Relaxed structures: Pm-3m Ba3SnO(110) on P63/mmc MoS2(0001)

2 cells of Ba3SnO(110) on 10 of MoS2(0001), with [001] along [1-100]; the film is strained by +3.2% and +1.1% in the plane and −1.1% along its normal. The learned potential PET-MAD placed the film on the substrate, for up to three pairs of terminations. DFT then relaxed up to 6 Å on each side of the interface, with the rest of the substrate held and the rest of the film rigid, and the same atoms of each slab alone.

The strained slab of Pm-3m Ba3SnO(110) alone (18 Ba, 6 O and 6 Sn atoms), relaxed in r2SCAN+rVV10:
30
Lattice="0 5.4989 0 -15.8738 0 0 0 0 24" pbc="T T F"
Ba -1.663 3.194 6.664
Ba -9.616 3.276 6.669
Ba -12.324 0.415 8.111
Ba -4.376 0.565 8.109
O -3.728 3.087 8.07
O -11.682 3.377 8.081
Sn -8.336 0.52 8.428
Sn -0.39 0.455 8.427
Ba -14.365 3.216 10.108
Ba -6.435 3.261 10.11
Ba -10.39 3.219 10.229
Ba -2.447 3.257 10.225
Sn -12.224 0.488 12.047
Ba -8.254 0.489 12.045
Sn -4.287 0.488 12.047
Ba -0.317 0.489 12.045
O -8.251 3.239 12.044
O -0.314 3.239 12.044
Ba -10.476 3.241 13.698
Ba -2.539 3.241 13.698
Ba -14.455 3.236 14.184
Ba -6.518 3.236 14.184
Sn -8.407 0.487 15.682
Sn -0.47 0.487 15.682
Ba -12.3 0.491 15.852
Ba -4.363 0.491 15.852
O -11.822 3.236 15.861
O -3.886 3.236 15.861
Ba -9.794 3.237 17.327
Ba -1.857 3.237 17.327
